Relaxed crystal structures

AgNiCl4 (P2/m), relaxed in r2SCAN+U+rVV10:
{"group": "P2/m", "cell": {"a": 6.562, "b": 3.508, "c": 6.171, "beta": 113.99}, "sites": [["Ni", "1a", 0, 0, 0], ["Ag", "1e", 0.5, 0.5, 0], ["Cl", "2n", 0.2205, 0.5, 0.2493], ["Cl", "2m", 0.769, 0, 0.2324]]}

Ag3Ni2Cl10 (C2/m), relaxed in r2SCAN+U+rVV10:
{"group": "C2/m", "cell": {"a": 6.532, "b": 17.617, "c": 6.386, "beta": 115.7}, "sites": [["Ag", "2a", 0, 0, 0], ["Ag", "4g", 0, 0.3987, 0], ["Ni", "4g", 0, 0.2, 0], ["Cl", "4i", 0.2666, 0, 0.7385], ["Cl", "8j", 0.2281, 0.1046, 0.2514], ["Cl", "8j", 0.2369, 0.2045, 0.7713]]}

Ni2Pd3Cl10 (C2/m), relaxed in r2SCAN+U+rVV10:
{"group": "C2/m", "cell": {"a": 6.185, "b": 17.961, "c": 6.062, "beta": 109.94}, "sites": [["Pd", "2a", 0, 0, 0], ["Pd", "4g", 0, 0.3978, 0], ["Ni", "4g", 0, 0.2012, 0], ["Cl", "4i", 0.2554, 0, 0.7548], ["Cl", "8j", 0.2385, 0.1045, 0.2394], ["Cl", "8j", 0.2474, 0.2042, 0.7652]]}

NiPdCl4 (P21/m), relaxed in r2SCAN+U+rVV10:
{"group": "P2_1/m", "cell": {"a": 12.384, "b": 3.547, "c": 7.077, "beta": 126.1}, "sites": [["Pd", "2e", 0.1284, 0.25, -0.0015], ["Ni", "2e", 0.3786, 0.75, -0.0012], ["Cl", "2e", 0.8767, 0.25, 0.756], ["Cl", "2e", 0.1382, 0.75, 0.7579], ["Cl", "2e", 0.3819, 0.25, 0.769], ["Cl", "2e", 0.6208, 0.75, 0.7675]]}

NiPdCl4 (P21/m), relaxed in r2SCAN+U+rVV10:
{"group": "P2_1/m", "cell": {"a": 15.491, "b": 3.391, "c": 6.782, "beta": 130.92}, "sites": [["Pd", "2e", 0.1315, 0.25, -0.2023], ["Ni", "2e", 0.4004, 0.75, -0.0108], ["Cl", "2e", 0.907, 0.25, 1.0368], ["Cl", "2e", 0.1709, 0.75, 0.6281], ["Cl", "2e", 0.3933, 0.25, 0.7287], ["Cl", "2e", 0.6085, 0.75, 0.7921]]}
